Relaxed structures: I4/mcm Mo5Ge3(100) on R-3c AlF3(01-12)

1 cell of Mo5Ge3(100) on 2 of AlF3(01-12), with [001] along [01-1-1]; the film is strained by +0.9% and −2.5% in the plane and +0.9% along its normal. The learned potential PET-MAD placed the film on the substrate, for up to three pairs of terminations. DFT then relaxed up to 6 Å on each side of the interface, with the rest of the substrate held and the rest of the film rigid, and the same atoms of each slab alone.

The interface (24 Al, 72 F, 18 Ge and 30 Mo atoms), relaxed in r2SCAN+rVV10:
144
Lattice="0 4.9969 0 -9.5902 0 0 0 0 51.2" pbc="T T F"
F -5.279 1.122 6.85
F -0.484 1.122 6.85
F -8.072 2.048 8.231
F -3.277 2.048 8.231
F -8.485 4.502 8.176
F -3.69 4.502 8.176
Al -9.556 0.986 8.432
Al -4.761 0.986 8.432
Al -7.197 3.463 8.781
Al -2.402 3.463 8.781
F -5.74 2.482 8.943
F -0.945 2.482 8.943
F -6.164 4.879 8.894
F -1.369 4.879 8.894
F -9.123 0.884 10.286
F -4.327 0.884 10.286
F -7.738 3.39 10.425
F -2.943 3.39 10.425
F -6.238 1.811 11.727
F -1.443 1.811 11.727
F -5.755 4.304 11.723
F -0.96 4.304 11.723
Al -9.583 0.793 12.046
Al -4.788 0.793 12.046
Al -7.188 3.288 12.125
Al -2.393 3.288 12.125
F -8.634 2.273 12.443
F -3.839 2.273 12.443
F -8.149 4.771 12.443
F -3.354 4.771 12.443
F -5.28 0.692 13.822
F -0.484 0.692 13.822
F -6.708 3.191 13.822
F -1.913 3.191 13.822
F -8.149 1.61 15.201
F -3.354 1.61 15.201
F -8.634 4.108 15.201
F -3.839 4.108 15.201
Al -4.795 0.593 15.55
Al 0 0.593 15.55
Al -7.193 3.092 15.55
Al -2.398 3.092 15.55
F -5.752 2.075 15.9
F -0.957 2.075 15.9
F -6.236 4.573 15.9
F -1.441 4.573 15.9
F -9.106 0.494 17.279
F -4.311 0.494 17.279
F -7.677 2.993 17.279
F -2.882 2.993 17.279
F -6.236 1.412 18.658
F -1.441 1.412 18.658
F -5.752 3.911 18.658
F -0.957 3.911 18.658
Al -4.795 0.395 19.007
Al 0 0.395 19.007
Al -7.193 2.894 19.007
Al -2.398 2.894 19.007
F -8.634 1.877 19.357
F -3.839 1.877 19.357
F -8.149 4.376 19.357
F -3.354 4.376 19.357
F -5.28 0.297 20.736
F -0.484 0.297 20.736
F -6.708 2.795 20.736
F -1.913 2.795 20.736
F -8.143 1.219 22.127
F -3.345 1.22 22.096
F -8.629 3.712 22.135
F -3.833 3.709 22.098
Al -4.789 0.2 22.427
Al -9.588 0.202 22.453
Al -7.19 2.695 22.513
Al -2.396 2.699 22.481
F -5.733 1.682 22.826
F -0.959 1.68 22.832
F -6.223 4.182 22.824
F -1.442 4.184 22.822
F -4.239 0.099 24.127
F -9.098 0.092 24.174
F -2.893 2.606 24.231
F -7.65 2.59 24.259
F -6.254 0.984 25.601
F -1.464 1.018 25.623
F -5.799 3.581 25.59
F -1.045 3.589 25.661
Al -4.804 0.012 25.767
Al -0.006 0.019 25.863
Al -2.467 2.503 26.013
Al -7.208 2.499 26.099
F -3.922 1.433 26.297
F -8.694 1.458 26.32
F -8.26 3.976 26.342
F -3.498 3.98 26.348
F -2.015 2.396 27.65
F -6.623 2.404 27.659
Mo -1.414 2.48 29.711
Mo -9.538 4.97 29.874
Ge -8.477 2.474 30.256
Ge -2.509 4.977 30.292
Mo -3.191 2.483 31.414
Mo -7.683 4.981 31.455
Ge -5.446 1.236 31.847
Ge -5.445 3.731 31.852
Mo -0.679 1.239 32.108
Mo -0.678 3.738 32.108
Mo -7.665 2.483 32.84
Mo -3.253 4.982 32.854
Ge -2.304 2.484 33.787
Ge -8.642 4.984 33.78
Mo -4.801 2.482 34.296
Mo -6.145 4.983 34.305
Mo -9.527 2.484 34.767
Mo -1.402 4.982 34.791
Ge -7.095 2.486 35.395
Ge -3.841 4.978 35.392
Mo -2.882 2.487 36.259
Mo -8.058 4.977 36.259
Mo -5.464 1.237 37.041
Ge -0.677 1.236 37.039
Mo -5.466 3.735 37.048
Ge -0.675 3.734 37.049
Mo -8.056 2.477 37.83
Mo -2.881 4.988 37.83
Ge -3.84 2.478 38.697
Ge -7.095 4.986 38.694
Mo -1.398 2.48 39.297
Mo -9.539 4.985 39.295
Mo -6.142 2.481 39.776
Mo -4.794 4.981 39.78
Ge -8.636 2.487 40.299
Ge -2.299 4.979 40.301
Mo -3.268 2.483 41.233
Mo -7.674 4.985 41.233
Mo -0.673 1.238 41.997
Mo -0.671 3.734 41.998
Ge -5.464 1.237 42.179
Ge -5.472 3.735 42.17
Mo -7.689 2.479 42.646
Mo -3.25 4.976 42.647
Ge -2.521 2.48 43.766
Ge -8.414 4.979 43.769
Mo 0.001 2.483 44.278
Mo -1.347 4.982 44.275

The strained slab of I4/mcm Mo5Ge3(100) alone (18 Ge and 30 Mo atoms), relaxed in r2SCAN+rVV10:
48
Lattice="0 4.9969 0 -9.5902 0 0 0 0 28" pbc="T T F"
Mo -1.544 2.469 6.775
Mo -0.022 4.967 6.775
Ge -8.555 2.468 7.209
Ge -2.602 4.967 7.208
Mo -3.345 2.469 8.404
Mo -7.812 4.967 8.405
Ge -5.58 1.22 8.815
Ge -5.578 3.719 8.814
Mo -0.784 1.22 9.036
Mo -0.783 3.718 9.036
Mo -7.79 2.47 9.806
Mo -3.368 4.968 9.804
Ge -2.4 2.468 10.739
Ge -8.758 4.969 10.739
Mo -4.905 2.468 11.256
Mo -6.253 4.968 11.259
Mo -0.045 2.47 11.73
Mo -1.522 4.966 11.729
Ge -7.205 2.471 12.349
Ge -3.951 4.963 12.347
Mo -2.992 2.473 13.214
Mo -8.169 4.962 13.214
Mo -5.575 1.222 13.996
Ge -0.787 1.221 13.994
Mo -5.577 3.72 14.003
Ge -0.786 3.72 14.004
Mo -8.166 2.462 14.785
Mo -2.991 4.973 14.785
Ge -7.206 4.971 15.649
Ge -3.95 2.463 15.652
Mo -0.059 4.97 16.25
Mo -1.509 2.466 16.252
Mo -6.253 2.466 16.731
Mo -4.904 4.966 16.735
Ge -8.747 2.473 17.253
Ge -2.409 4.965 17.256
Mo -3.378 2.469 18.188
Mo -7.784 4.97 18.188
Mo -0.783 1.223 18.952
Mo -0.781 3.72 18.952
Ge -5.574 1.222 19.134
Ge -5.582 3.72 19.125
Mo -7.799 2.465 19.601
Mo -3.36 4.962 19.602
Ge -2.631 2.465 20.721
Ge -8.524 4.964 20.724
Mo -0.109 2.468 21.233
Mo -1.458 4.967 21.23
